Relaxed structures from a DFT study of an adlayer of SiH on Si-terminated Mo5Si3(110)

They can include metastable forms and reference structures, such as a clean host or a free molecule. Learned potentials proposed many of the starting structures, and made any amorphous part.

A slab (HMo30Si25), relaxed in rev-vdW-DF2 with the first 21 atoms held:
56
Lattice="10.0396 0 0 -0.743 10.012 0 0 0 25" pbc="T T F"
Si 9.141 0.834 6
Si 7.344 2.503 6
Si 5.547 4.172 6
Si 3.75 5.84 6
Si 1.953 7.509 6
Si 0.156 9.178 6
Mo 6.842 0.161 7.01
Mo 1.4 1.508 7.01
Mo 3.248 3.498 7.01
Mo 7.846 4.845 7.01
Mo -0.346 6.835 7.01
Mo 4.251 8.183 7.01
Si 4.121 0.834 7.129
Si 0.527 4.172 7.129
Si 6.973 7.509 7.129
Mo 8.93 2.409 8.058
Mo 5.758 2.597 8.058
Mo 5.335 5.746 8.058
Mo 2.164 5.935 8.058
Mo 1.741 9.083 8.058
Mo 8.61 9.272 8.058
Mo 4.999 0.02 9.429
Si 0.798 0.835 9.396
Si 7.463 0.834 9.373
Mo 3.232 1.66 9.436
Si 3.875 4.149 9.397
Si 7.214 4.18 9.378
Mo -0.364 4.999 9.423
Mo 7.85 6.694 9.424
Si 0.27 7.514 9.378
Si 3.626 7.513 9.373
Mo 6.086 8.332 9.429
Mo 1.403 3.358 9.498
Mo 8.952 2.43 10.71
Mo 5.748 2.599 10.737
Mo 5.329 5.758 10.713
Mo 2.144 5.912 10.71
Mo 1.738 9.094 10.736
Mo 8.597 9.278 10.713
Mo 6.823 0.16 11.728
Mo 7.826 4.853 11.736
Mo -0.356 6.855 11.736
Mo 4.25 8.202 11.727
Si 4.115 0.84 11.792
Si 6.97 7.511 11.829
Mo 1.328 1.464 11.869
Mo 3.287 3.574 11.869
Si 0.453 4.241 11.871
Si 7.358 2.509 12.737
Si 1.948 7.495 12.737
Si 9.082 0.827 12.759
Si 5.583 4.191 12.797
Si 3.753 5.9 12.759
Si 0.139 9.14 12.797
Si 1.744 3.042 13.678
H 1.258 3.494 15.023

A slab (HMo30Si25), relaxed in rev-vdW-DF2 with the first 21 atoms held:
56
Lattice="10.0396 0 0 -0.743 10.012 0 0 0 25" pbc="T T F"
Si 9.141 0.834 6
Si 7.344 2.503 6
Si 5.547 4.172 6
Si 3.75 5.84 6
Si 1.953 7.509 6
Si 0.156 9.178 6
Mo 6.842 0.161 7.01
Mo 1.4 1.508 7.01
Mo 3.248 3.498 7.01
Mo 7.846 4.845 7.01
Mo -0.346 6.835 7.01
Mo 4.251 8.183 7.01
Si 4.121 0.834 7.129
Si 0.527 4.172 7.129
Si 6.973 7.509 7.129
Mo 8.93 2.409 8.058
Mo 5.758 2.597 8.058
Mo 5.335 5.746 8.058
Mo 2.164 5.935 8.058
Mo 1.741 9.083 8.058
Mo 8.61 9.272 8.058
Mo 5.008 0.011 9.428
Si 0.778 0.834 9.375
Si 7.471 0.83 9.372
Mo 3.244 1.649 9.423
Mo 1.417 3.345 9.429
Si 3.877 4.169 9.377
Si 7.222 4.186 9.395
Mo 7.857 6.68 9.438
Si 0.258 7.507 9.389
Si 3.63 7.503 9.375
Mo 6.091 8.321 9.429
Mo -0.35 4.984 9.504
Mo 8.936 2.44 10.721
Mo 5.753 2.58 10.706
Mo 5.357 5.733 10.744
Mo 2.135 5.91 10.714
Mo 1.757 9.09 10.701
Mo 8.607 9.268 10.734
Mo 6.833 0.123 11.718
Mo 1.41 1.484 11.729
Mo 3.261 3.483 11.727
Mo 4.268 8.176 11.724
Si 4.119 0.83 11.835
Mo -0.316 6.867 11.822
Si 6.979 7.501 11.809
Si 0.591 4.088 11.904
Mo 7.838 4.815 11.892
Si 9.141 0.852 12.742
Si 7.3 2.422 12.739
Si 3.731 5.834 12.74
Si 2 7.529 12.737
Si 5.513 4.137 12.794
Si 0.173 9.202 12.783
H 8.18 4.699 13.709
Si -0.368 5.373 13.816

A slab (HMo30Si25), relaxed in rev-vdW-DF2 with the first 21 atoms held:
56
Lattice="10.0396 0 0 -0.743 10.012 0 0 0 25" pbc="T T F"
Si 9.141 0.834 6
Si 7.344 2.503 6
Si 5.547 4.172 6
Si 3.75 5.84 6
Si 1.953 7.509 6
Si 0.156 9.178 6
Mo 6.842 0.161 7.01
Mo 1.4 1.508 7.01
Mo 3.248 3.498 7.01
Mo 7.846 4.845 7.01
Mo -0.346 6.835 7.01
Mo 4.251 8.183 7.01
Si 4.121 0.834 7.129
Si 0.527 4.172 7.129
Si 6.973 7.509 7.129
Mo 8.93 2.409 8.058
Mo 5.758 2.597 8.058
Mo 5.335 5.746 8.058
Mo 2.164 5.935 8.058
Mo 1.741 9.083 8.058
Mo 8.61 9.272 8.058
Mo 5.003 0.012 9.412
Si 0.78 0.827 9.382
Si 7.467 0.834 9.386
Mo 3.24 1.653 9.427
Mo 1.406 3.353 9.434
Si 3.861 4.194 9.386
Si 7.213 4.177 9.382
Mo -0.354 4.987 9.434
Mo 7.854 6.692 9.426
Si 0.304 7.497 9.386
Si 3.618 7.5 9.38
Mo 6.087 8.328 9.411
Mo 8.948 2.43 10.745
Mo 5.74 2.566 10.72
Mo 8.58 9.252 10.72
Mo 5.348 5.767 10.755
Mo 2.162 5.932 10.802
Mo 1.762 9.098 10.754
Mo 1.416 1.518 11.733
Mo 3.226 3.418 11.72
Mo 7.855 4.864 11.733
Mo -0.426 6.807 11.719
Mo 4.285 8.219 11.746
Mo 6.842 0.16 11.761
Si 4.128 0.809 11.823
Si 0.531 4.174 11.843
Si 6.947 7.514 11.822
Si 5.546 4.134 12.734
Si 0.119 9.175 12.733
Si 9.138 0.833 12.765
Si 7.341 2.501 12.764
Si 3.73 5.705 12.842
Si 1.821 7.481 12.841
Si 3.732 7.623 14.131
H 3.868 7.77 15.613

A slab (HMo30Si25), relaxed in rev-vdW-DF2 with the first 21 atoms held:
56
Lattice="10.0396 0 0 -0.743 10.012 0 0 0 25" pbc="T T F"
Si 9.141 0.834 6
Si 7.344 2.503 6
Si 5.547 4.172 6
Si 3.75 5.84 6
Si 1.953 7.509 6
Si 0.156 9.178 6
Mo 6.842 0.161 7.01
Mo 1.4 1.508 7.01
Mo 3.248 3.498 7.01
Mo 7.846 4.845 7.01
Mo -0.346 6.835 7.01
Mo 4.251 8.183 7.01
Si 4.121 0.834 7.129
Si 0.527 4.172 7.129
Si 6.973 7.509 7.129
Mo 8.93 2.409 8.058
Mo 5.758 2.597 8.058
Mo 5.335 5.746 8.058
Mo 2.164 5.935 8.058
Mo 1.741 9.083 8.058
Mo 8.61 9.272 8.058
Mo 4.995 0.017 9.436
Si 0.786 0.844 9.388
Si 7.45 0.816 9.365
Mo 3.242 1.665 9.436
Mo 1.407 3.352 9.424
Si 3.865 4.189 9.379
Si 7.229 4.183 9.388
Mo -0.355 4.988 9.424
Mo 7.866 6.694 9.435
Si 0.298 7.501 9.379
Si 3.635 7.519 9.38
Mo 6.093 8.32 9.436
Mo 8.906 2.382 10.673
Mo 5.735 2.598 10.706
Mo 5.39 5.745 10.745
Mo 2.188 5.958 10.719
Mo 1.735 9.138 10.746
Mo 8.612 9.249 10.706
Mo 6.8 0.115 11.723
Mo 3.282 3.494 11.738
Si 0.615 4.266 11.748
Mo -0.351 6.866 11.738
Mo 4.252 8.183 11.744
Si 4.1 0.851 11.85
Mo 1.381 1.559 11.764
Mo 7.899 4.829 11.763
Si 6.992 7.489 11.851
Si 9.039 0.706 12.802
Si 7.222 2.392 12.801
Si 5.557 4.181 12.795
Si 3.763 5.847 12.769
Si 1.959 7.522 12.769
Si 0.162 9.186 12.794
Si 9.49 3.014 13.363
H -0.242 3.342 14.788

A slab (H4Mo30Si28), relaxed in rev-vdW-DF2 with the first 21 atoms held:
62
Lattice="10.0396 0 0 -0.743 10.012 0 0 0 25" pbc="T T F"
Si 9.141 0.834 6
Si 7.344 2.503 6
Si 5.547 4.172 6
Si 3.75 5.84 6
Si 1.953 7.509 6
Si 0.156 9.178 6
Mo 6.842 0.161 7.01
Mo 1.4 1.508 7.01
Mo 3.248 3.498 7.01
Mo 7.846 4.845 7.01
Mo -0.346 6.835 7.01
Mo 4.251 8.183 7.01
Si 4.121 0.834 7.129
Si 0.527 4.172 7.129
Si 6.973 7.509 7.129
Mo 8.93 2.409 8.058
Mo 5.758 2.597 8.058
Mo 5.335 5.746 8.058
Mo 2.164 5.935 8.058
Mo 1.741 9.083 8.058
Mo 8.61 9.272 8.058
Si 0.812 0.832 9.391
Si 7.465 0.813 9.403
Mo 3.237 1.662 9.42
Si 3.871 4.152 9.399
Si 7.2 4.175 9.373
Mo -0.371 4.996 9.419
Mo 7.85 6.687 9.402
Si 0.277 7.503 9.38
Si 3.622 7.523 9.38
Mo 6.072 8.339 9.425
Mo 5 0.008 9.451
Mo 1.408 3.359 9.497
Mo 8.923 2.439 10.702
Mo 5.323 5.752 10.725
Mo 2.131 5.952 10.705
Mo 8.634 9.274 10.722
Mo 5.767 2.57 10.766
Mo 1.744 9.063 10.772
Mo 7.828 4.856 11.729
Si 6.966 7.518 11.731
Si 4.082 0.857 11.766
Si 0.455 4.256 11.849
Mo -0.411 6.864 11.785
Mo 4.245 8.145 11.837
Mo 6.88 0.192 11.874
Mo 1.35 1.477 11.852
Mo 3.296 3.547 11.857
Si 9.16 0.885 12.758
Si 7.366 2.566 12.785
Si 5.585 4.196 12.799
Si 3.724 5.839 12.775
Si 1.939 7.452 12.81
Si 0.26 9.217 12.929
Si 1.712 3.07 13.655
Si 4.878 9.252 13.928
Si 8.813 7.733 14.055
Si 7.169 9.416 14.348
H 4.84 0.083 14.908
H 1.262 3.504 15.018
H 9.284 7.231 15.394
H 8.116 0.295 15.547

A slab (H4Mo30Si28), relaxed in rev-vdW-DF2 with the first 21 atoms held:
62
Lattice="10.0396 0 0 -0.743 10.012 0 0 0 25" pbc="T T F"
Si 9.141 0.834 6
Si 7.344 2.503 6
Si 5.547 4.172 6
Si 3.75 5.84 6
Si 1.953 7.509 6
Si 0.156 9.178 6
Mo 6.842 0.161 7.01
Mo 1.4 1.508 7.01
Mo 3.248 3.498 7.01
Mo 7.846 4.845 7.01
Mo -0.346 6.835 7.01
Mo 4.251 8.183 7.01
Si 4.121 0.834 7.129
Si 0.527 4.172 7.129
Si 6.973 7.509 7.129
Mo 8.93 2.409 8.058
Mo 5.758 2.597 8.058
Mo 5.335 5.746 8.058
Mo 2.164 5.935 8.058
Mo 1.741 9.083 8.058
Mo 8.61 9.272 8.058
Mo 5.016 0.008 9.428
Si 7.484 0.843 9.388
Si 0.756 0.855 9.394
Mo 3.237 1.653 9.408
Mo 1.417 3.36 9.424
Si 3.894 4.166 9.38
Si 7.234 4.154 9.389
Mo -0.348 4.994 9.426
Mo 7.85 6.685 9.413
Si 0.26 7.52 9.382
Si 3.626 7.526 9.402
Mo 6.092 8.34 9.435
Mo 5.335 5.799 10.75
Mo 2.172 5.913 10.731
Mo 1.725 9.082 10.733
Mo 8.944 2.424 10.786
Mo 5.748 2.585 10.751
Mo 8.584 9.265 10.783
Si 4.131 0.833 11.75
Mo 3.237 3.483 11.727
Mo 7.867 4.935 11.723
Mo -0.382 6.77 11.735
Mo 6.818 0.157 11.775
Mo 1.505 1.516 11.792
Si 0.538 4.148 11.815
Si 6.975 7.515 11.793
Mo 4.2 8.193 11.885
Si 9.239 0.888 12.807
Si 7.338 2.643 12.8
Si 5.532 4.211 12.751
Si 3.75 5.791 12.794
Si 1.879 7.418 12.764
Si 0.088 9.072 12.845
Si 5.389 8.937 13.993
Si 2.17 0.602 14.085
Si 7.478 0.93 14.316
Si 3.066 8.919 14.362
H 6.208 7.974 14.813
H 1.618 0.98 15.436
H 2.892 8.027 15.565
H 7.648 1.028 15.8

A slab (H4Mo30Si28), relaxed in rev-vdW-DF2 with the first 21 atoms held:
62
Lattice="10.0396 0 0 -0.743 10.012 0 0 0 25" pbc="T T F"
Si 9.141 0.834 6
Si 7.344 2.503 6
Si 5.547 4.172 6
Si 3.75 5.84 6
Si 1.953 7.509 6
Si 0.156 9.178 6
Mo 6.842 0.161 7.01
Mo 1.4 1.508 7.01
Mo 3.248 3.498 7.01
Mo 7.846 4.845 7.01
Mo -0.346 6.835 7.01
Mo 4.251 8.183 7.01
Si 4.121 0.834 7.129
Si 0.527 4.172 7.129
Si 6.973 7.509 7.129
Mo 8.93 2.409 8.058
Mo 5.758 2.597 8.058
Mo 5.335 5.746 8.058
Mo 2.164 5.935 8.058
Mo 1.741 9.083 8.058
Mo 8.61 9.272 8.058
Si 0.771 0.822 9.386
Si 7.471 0.831 9.39
Mo 1.402 3.347 9.431
Si 3.846 4.192 9.388
Si 7.218 4.184 9.38
Mo -0.355 4.982 9.431
Mo 7.862 6.694 9.411
Si 0.298 7.492 9.384
Si 3.606 7.497 9.376
Mo 6.083 8.326 9.422
Mo 4.276 10.01 9.427
Mo 3.238 1.657 9.465
Mo 5.759 2.581 10.704
Mo 5.339 5.777 10.743
Mo 1.747 9.089 10.738
Mo 8.935 2.397 10.767
Mo 2.166 5.925 10.807
Mo 8.567 9.265 10.754
Mo 1.381 1.528 11.743
Mo 7.871 4.88 11.732
Mo -0.427 6.804 11.718
Mo 4.282 8.163 11.748
Mo 6.856 0.168 11.832
Si 4.142 0.729 11.792
Mo 3.245 3.457 11.803
Si 0.536 4.17 11.816
Si 6.977 7.494 11.789
Si 5.565 4.182 12.709
Si 0.117 9.19 12.749
Si 9.169 0.833 12.826
Si 7.336 2.574 12.802
Si 3.732 5.748 12.839
Si 1.822 7.522 12.801
Si 3.708 1.986 13.81
Si 5.46 8.968 13.969
Si 5.936 1.276 14.341
Si 3.548 7.531 14.325
H 6.492 8.219 14.772
H 2.807 1.431 14.889
H 6.65 1.528 15.649
H 3.437 7.331 15.806

A slab (H4Mo30Si28), relaxed in rev-vdW-DF2 with the first 21 atoms held:
62
Lattice="10.0396 0 0 -0.743 10.012 0 0 0 25" pbc="T T F"
Si 9.141 0.834 6
Si 7.344 2.503 6
Si 5.547 4.172 6
Si 3.75 5.84 6
Si 1.953 7.509 6
Si 0.156 9.178 6
Mo 6.842 0.161 7.01
Mo 1.4 1.508 7.01
Mo 3.248 3.498 7.01
Mo 7.846 4.845 7.01
Mo -0.346 6.835 7.01
Mo 4.251 8.183 7.01
Si 4.121 0.834 7.129
Si 0.527 4.172 7.129
Si 6.973 7.509 7.129
Mo 8.93 2.409 8.058
Mo 5.758 2.597 8.058
Mo 5.335 5.746 8.058
Mo 2.164 5.935 8.058
Mo 1.741 9.083 8.058
Mo 8.61 9.272 8.058
Si 0.787 0.817 9.429
Si 7.474 0.819 9.388
Mo 3.218 1.662 9.395
Mo 1.403 3.335 9.447
Si 3.858 4.177 9.387
Si 7.24 4.193 9.371
Mo -0.347 4.995 9.432
Mo 7.858 6.698 9.432
Si 0.285 7.515 9.387
Si 3.608 7.521 9.429
Mo 6.073 8.321 9.447
Mo 4.27 10.007 9.395
Mo 8.971 2.396 10.736
Mo 5.779 2.62 10.677
Mo 5.319 5.787 10.736
Mo 2.187 5.864 10.776
Mo 1.721 9.062 10.784
Mo 8.537 9.29 10.776
Si 4.124 0.837 11.612
Mo 7.853 4.854 11.738
Mo -0.443 6.731 11.702
Mo 6.767 0.204 11.817
Mo 3.297 3.427 11.817
Si 0.547 4.123 11.828
Si 6.922 7.526 11.829
Mo 1.462 1.449 11.944
Mo 4.188 8.24 11.944
Si 7.335 2.523 12.745
Si 5.567 4.165 12.745
Si 9.108 0.88 12.815
Si 3.797 5.811 12.815
Si 1.79 7.302 12.777
Si -0.039 9.001 12.777
Si 5.303 0.241 13.895
Si 3.443 1.97 13.895
Si 1.849 0.17 14.397
Si 2.882 8.531 14.397
H 5.896 0.159 15.287
H 3.32 2.555 15.287
H 1.123 0.468 15.672
H 3.234 7.828 15.671

A slab (H6Mo30Si30), relaxed in rev-vdW-DF2 with the first 21 atoms held:
66
Lattice="10.0396 0 0 -0.743 10.012 0 0 0 25" pbc="T T F"
Si 9.141 0.834 6
Si 7.344 2.503 6
Si 5.547 4.172 6
Si 3.75 5.84 6
Si 1.953 7.509 6
Si 0.156 9.178 6
Mo 6.842 0.161 7.01
Mo 1.4 1.508 7.01
Mo 3.248 3.498 7.01
Mo 7.846 4.845 7.01
Mo -0.346 6.835 7.01
Mo 4.251 8.183 7.01
Si 4.121 0.834 7.129
Si 0.527 4.172 7.129
Si 6.973 7.509 7.129
Mo 8.93 2.409 8.058
Mo 5.758 2.597 8.058
Mo 5.335 5.746 8.058
Mo 2.164 5.935 8.058
Mo 1.741 9.083 8.058
Mo 8.61 9.272 8.058
Si 0.779 0.835 9.42
Si 7.466 0.823 9.404
Mo 3.223 1.663 9.414
Mo 1.401 3.339 9.429
Si 3.865 4.177 9.355
Si 7.254 4.175 9.382
Mo -0.359 4.999 9.431
Si 0.29 7.493 9.397
Si 3.603 7.522 9.403
Mo 6.069 8.334 9.447
Mo 4.269 10.005 9.41
Mo 7.86 6.694 9.479
Mo 5.791 2.604 10.697
Mo 5.322 5.772 10.709
Mo 8.945 2.37 10.765
Mo 2.189 5.903 10.763
Mo 1.719 9.07 10.772
Mo 8.556 9.294 10.766
Si 4.142 0.81 11.676
Mo 3.254 3.461 11.728
Si 0.513 4.158 11.76
Mo 7.772 4.807 11.834
Mo -0.356 6.864 11.837
Si 6.925 7.54 11.828
Mo 6.758 0.194 11.883
Mo 1.456 1.505 11.901
Mo 4.217 8.153 11.881
Si 9.108 0.846 12.842
Si 5.507 4.165 12.752
Si 3.791 5.781 12.811
Si 1.875 7.363 12.813
Si 0.048 9.127 12.828
Si 7.341 2.563 12.889
Si 8.232 6.289 13.685
Si 3.441 2.28 13.939
Si 5.237 9.106 14.046
Si 5.722 1.467 14.31
Si 2.072 0.308 14.407
Si 2.971 8.605 14.482
H 7.844 6.672 15.083
H 6.095 8.401 15.051
H 3.097 3.029 15.209
H 1.34 0.543 15.696
H 6.316 1.603 15.697
H 3.02 7.742 15.713

A slab (H6Mo30Si30), relaxed in rev-vdW-DF2 with the first 21 atoms held:
66
Lattice="10.0396 0 0 -0.743 10.012 0 0 0 25" pbc="T T F"
Si 9.141 0.834 6
Si 7.344 2.503 6
Si 5.547 4.172 6
Si 3.75 5.84 6
Si 1.953 7.509 6
Si 0.156 9.178 6
Mo 6.842 0.161 7.01
Mo 1.4 1.508 7.01
Mo 3.248 3.498 7.01
Mo 7.846 4.845 7.01
Mo -0.346 6.835 7.01
Mo 4.251 8.183 7.01
Si 4.121 0.834 7.129
Si 0.527 4.172 7.129
Si 6.973 7.509 7.129
Mo 8.93 2.409 8.058
Mo 5.758 2.597 8.058
Mo 5.335 5.746 8.058
Mo 2.164 5.935 8.058
Mo 1.741 9.083 8.058
Mo 8.61 9.272 8.058
Mo 5.014 0.006 9.434
Si 0.767 0.813 9.38
Si 7.486 0.809 9.405
Mo 3.229 1.663 9.435
Mo 1.407 3.342 9.425
Si 3.847 4.188 9.405
Si 7.223 4.175 9.383
Mo -0.356 4.991 9.409
Mo 7.855 6.689 9.41
Si 0.284 7.514 9.393
Si 3.606 7.499 9.38
Mo 6.08 8.325 9.425
Mo 5.756 2.594 10.726
Mo 8.948 2.414 10.765
Mo 5.339 5.764 10.767
Mo 2.159 5.911 10.794
Mo 1.751 9.094 10.769
Mo 8.588 9.264 10.794
Mo 7.901 4.906 11.739
Mo -0.428 6.746 11.725
Mo 4.272 8.199 11.749
Si 4.104 0.815 11.761
Mo 1.415 1.528 11.75
Si 0.53 4.17 11.768
Si 6.971 7.512 11.769
Mo 6.771 0.188 11.869
Mo 3.282 3.429 11.87
Si 9.08 0.818 12.809
Si 7.379 2.585 12.764
Si 5.624 4.213 12.766
Si 3.738 5.779 12.812
Si 1.859 7.465 12.79
Si 0.118 9.079 12.793
Si 2.072 2.726 14.001
Si 5.42 8.943 14.001
Si 0.767 0.741 14.363
Si 6.127 1.249 14.404
Si 4.388 2.859 14.402
Si 3.534 7.498 14.363
H 1.272 3.754 14.761
H 6.504 8.22 14.761
H 7.043 1.436 15.588
H 4.497 3.776 15.593
H 0.52 0.582 15.834
H 3.376 7.265 15.836

A slab (H6Mo30Si30), relaxed in rev-vdW-DF2 with the first 21 atoms held:
66
Lattice="10.0396 0 0 -0.743 10.012 0 0 0 25" pbc="T T F"
Si 9.141 0.834 6
Si 7.344 2.503 6
Si 5.547 4.172 6
Si 3.75 5.84 6
Si 1.953 7.509 6
Si 0.156 9.178 6
Mo 6.842 0.161 7.01
Mo 1.4 1.508 7.01
Mo 3.248 3.498 7.01
Mo 7.846 4.845 7.01
Mo -0.346 6.835 7.01
Mo 4.251 8.183 7.01
Si 4.121 0.834 7.129
Si 0.527 4.172 7.129
Si 6.973 7.509 7.129
Mo 8.93 2.409 8.058
Mo 5.758 2.597 8.058
Mo 5.335 5.746 8.058
Mo 2.164 5.935 8.058
Mo 1.741 9.083 8.058
Mo 8.61 9.272 8.058
Si 0.782 0.828 9.424
Si 7.469 0.819 9.402
Mo 3.229 1.658 9.414
Mo 1.415 3.332 9.434
Si 3.87 4.176 9.36
Si 7.239 4.195 9.383
Mo 7.867 6.689 9.416
Si 0.267 7.514 9.399
Si 3.61 7.523 9.397
Mo 6.078 8.327 9.446
Mo 4.278 10.001 9.404
Mo -0.349 4.992 9.496
Mo 8.972 2.372 10.743
Mo 5.797 2.61 10.698
Mo 5.321 5.756 10.724
Mo 2.192 5.888 10.739
Mo 1.723 9.072 10.772
Mo 8.573 9.298 10.784
Si 4.165 0.798 11.671
Mo 3.293 3.448 11.745
Si 7.002 7.474 11.75
Si 0.598 4.093 11.842
Mo 7.788 4.801 11.837
Mo -0.328 6.844 11.836
Mo 6.778 0.191 11.874
Mo 1.478 1.482 11.911
Mo 4.225 8.145 11.866
Si 9.12 0.869 12.842
Si 5.524 4.173 12.79
Si 3.772 5.78 12.807
Si 1.889 7.373 12.779
Si 7.352 2.558 12.85
Si 0.044 9.119 12.862
Si 9.349 5.259 13.648
Si 3.502 2.251 13.945
Si 5.308 9.043 14.01
Si 5.778 1.415 14.283
Si 2.127 0.282 14.41
Si 3.026 8.576 14.456
H -0.212 4.836 15.005
H 6.172 8.313 14.998
H 3.157 2.993 15.219
H 1.412 0.517 15.709
H 6.404 1.539 15.657
H 3.074 7.699 15.676

A slab (H6Mo30Si30), relaxed in rev-vdW-DF2 with the first 21 atoms held:
66
Lattice="10.0396 0 0 -0.743 10.012 0 0 0 25" pbc="T T F"
Si 9.141 0.834 6
Si 7.344 2.503 6
Si 5.547 4.172 6
Si 3.75 5.84 6
Si 1.953 7.509 6
Si 0.156 9.178 6
Mo 6.842 0.161 7.01
Mo 1.4 1.508 7.01
Mo 3.248 3.498 7.01
Mo 7.846 4.845 7.01
Mo -0.346 6.835 7.01
Mo 4.251 8.183 7.01
Si 4.121 0.834 7.129
Si 0.527 4.172 7.129
Si 6.973 7.509 7.129
Mo 8.93 2.409 8.058
Mo 5.758 2.597 8.058
Mo 5.335 5.746 8.058
Mo 2.164 5.935 8.058
Mo 1.741 9.083 8.058
Mo 8.61 9.272 8.058
Si 0.8 0.847 9.445
Si 7.443 0.816 9.401
Mo 3.236 1.671 9.422
Mo 1.41 3.341 9.435
Si 3.869 4.196 9.355
Si 7.24 4.179 9.373
Mo -0.361 4.99 9.423
Mo 7.861 6.692 9.419
Si 0.282 7.504 9.389
Si 3.614 7.514 9.403
Mo 4.261 9.998 9.406
Mo 6.073 8.328 9.454
Mo 8.949 2.331 10.729
Mo 5.792 2.629 10.7
Mo 5.342 5.779 10.738
Mo 8.558 9.286 10.733
Mo 2.202 5.912 10.755
Mo 1.69 9.075 10.776
Si 4.14 0.797 11.675
Mo 3.315 3.467 11.733
Si 0.577 4.218 11.744
Mo 7.869 4.875 11.732
Mo -0.42 6.784 11.743
Si 6.971 7.498 11.798
Mo 6.705 0.178 11.892
Mo 4.17 8.134 11.885
Mo 1.538 1.585 12.019
Si 7.28 2.516 12.832
Si 5.582 4.226 12.783
Si 3.781 5.779 12.842
Si 1.817 7.342 12.798
Si 0.027 9.088 12.821
Si 8.936 0.558 12.964
Si 9.671 2.764 13.431
Si 3.53 2.285 13.942
Si 5.259 9.01 14.025
Si 5.752 1.361 14.313
Si 2.091 0.319 14.355
Si 2.965 8.592 14.442
H -0.195 3.337 14.803
H 6.125 8.278 15.007
H 3.144 2.988 15.225
H 1.369 0.577 15.647
H 6.411 1.532 15.665
H 2.995 7.753 15.689

A slab (H8Mo30Si32), relaxed in rev-vdW-DF2 with the first 21 atoms held:
70
Lattice="10.0396 0 0 -0.743 10.012 0 0 0 25" pbc="T T F"
Si 9.141 0.834 6
Si 7.344 2.503 6
Si 5.547 4.172 6
Si 3.75 5.84 6
Si 1.953 7.509 6
Si 0.156 9.178 6
Mo 6.842 0.161 7.01
Mo 1.4 1.508 7.01
Mo 3.248 3.498 7.01
Mo 7.846 4.845 7.01
Mo -0.346 6.835 7.01
Mo 4.251 8.183 7.01
Si 4.121 0.834 7.129
Si 0.527 4.172 7.129
Si 6.973 7.509 7.129
Mo 8.93 2.409 8.058
Mo 5.758 2.597 8.058
Mo 5.335 5.746 8.058
Mo 2.164 5.935 8.058
Mo 1.741 9.083 8.058
Mo 8.61 9.272 8.058
Si 3.868 4.185 9.347
Si 7.459 0.821 9.409
Mo 3.229 1.66 9.404
Mo 1.406 3.331 9.435
Si 7.241 4.193 9.409
Mo -0.369 4.997 9.44
Mo 7.871 6.692 9.429
Si 0.277 7.511 9.386
Si 3.611 7.508 9.4
Mo 6.074 8.332 9.44
Mo 4.266 9.993 9.407
Si 0.802 0.843 9.464
Mo 5.771 2.62 10.684
Mo 5.326 5.748 10.737
Mo 2.174 5.892 10.748
Mo 8.965 2.344 10.765
Mo 1.694 9.079 10.775
Mo 8.586 9.3 10.761
Si 4.133 0.786 11.668
Mo 3.249 3.448 11.713
Si 0.503 4.155 11.772
Mo -0.346 6.815 11.829
Si 6.969 7.497 11.756
Mo 6.723 0.172 11.921
Mo 7.788 4.846 11.89
Mo 4.223 8.105 11.865
Mo 1.549 1.636 12.203
Si 7.292 2.533 12.759
Si 5.483 4.159 12.797
Si 3.749 5.748 12.821
Si 1.882 7.36 12.774
Si 0.053 9.093 12.845
Si 8.992 0.692 12.921
Si 3.569 2.296 13.966
Si 8.742 6.219 13.973
Si 5.337 8.984 14.011
Si 5.77 1.348 14.245
Si 0.071 2.345 14.193
Si 2.242 0.208 14.381
Si 8.496 4.005 14.411
Si 3.079 8.501 14.425
H 7.889 7.018 14.922
H 6.181 8.292 15.033
H 3.219 3.008 15.253
H 6.443 1.506 15.588
H 0.402 1.965 15.609
H 7.569 3.766 15.569
H 3.096 7.66 15.669
H 1.662 0.341 15.755

A slab (H8Mo30Si32), relaxed in rev-vdW-DF2 with the first 21 atoms held:
70
Lattice="10.0396 0 0 -0.743 10.012 0 0 0 25" pbc="T T F"
Si 9.141 0.834 6
Si 7.344 2.503 6
Si 5.547 4.172 6
Si 3.75 5.84 6
Si 1.953 7.509 6
Si 0.156 9.178 6
Mo 6.842 0.161 7.01
Mo 1.4 1.508 7.01
Mo 3.248 3.498 7.01
Mo 7.846 4.845 7.01
Mo -0.346 6.835 7.01
Mo 4.251 8.183 7.01
Si 4.121 0.834 7.129
Si 0.527 4.172 7.129
Si 6.973 7.509 7.129
Mo 8.93 2.409 8.058
Mo 5.758 2.597 8.058
Mo 5.335 5.746 8.058
Mo 2.164 5.935 8.058
Mo 1.741 9.083 8.058
Mo 8.61 9.272 8.058
Si 0.773 0.806 9.342
Mo 5.02 0.004 9.43
Si 7.464 0.836 9.413
Mo 3.234 1.661 9.414
Mo 1.415 3.345 9.42
Si 3.854 4.183 9.428
Si 7.232 4.179 9.424
Mo -0.368 4.996 9.438
Mo 7.868 6.689 9.425
Si 0.284 7.51 9.373
Si 3.625 7.488 9.382
Mo 6.09 8.337 9.425
Mo 1.74 9.08 10.745
Mo 8.961 2.38 10.78
Mo 5.747 2.615 10.754
Mo 5.35 5.77 10.786
Mo 2.168 5.925 10.796
Mo 8.614 9.277 10.77
Si 4.139 0.806 11.733
Mo 1.438 1.484 11.671
Si 0.539 4.166 11.75
Si 6.984 7.521 11.749
Mo -0.335 6.856 11.784
Mo 4.277 8.223 11.751
Mo 6.848 0.175 11.915
Mo 3.231 3.385 11.938
Mo 7.889 4.86 11.914
Si 7.363 2.546 12.765
Si 5.598 4.268 12.799
Si 3.712 5.797 12.811
Si 1.867 7.551 12.829
Si 0.152 9.201 12.811
Si 9.189 0.817 12.939
Si 2.168 1.992 13.997
Si 8.88 6.203 13.989
Si 5.34 9.013 14.047
Si 4.424 3.003 14.362
Si 3.522 7.493 14.396
Si 6.071 1.293 14.467
Si 8.549 3.998 14.487
H 2.796 0.862 14.787
Si -0.054 2.154 14.786
H 7.991 6.99 14.92
H 6.381 8.327 14.887
H 7.004 1.431 15.64
H 7.483 3.93 15.55
H 4.252 3.72 15.671
H 3.416 7.218 15.868
H 9.729 1.61 16.169
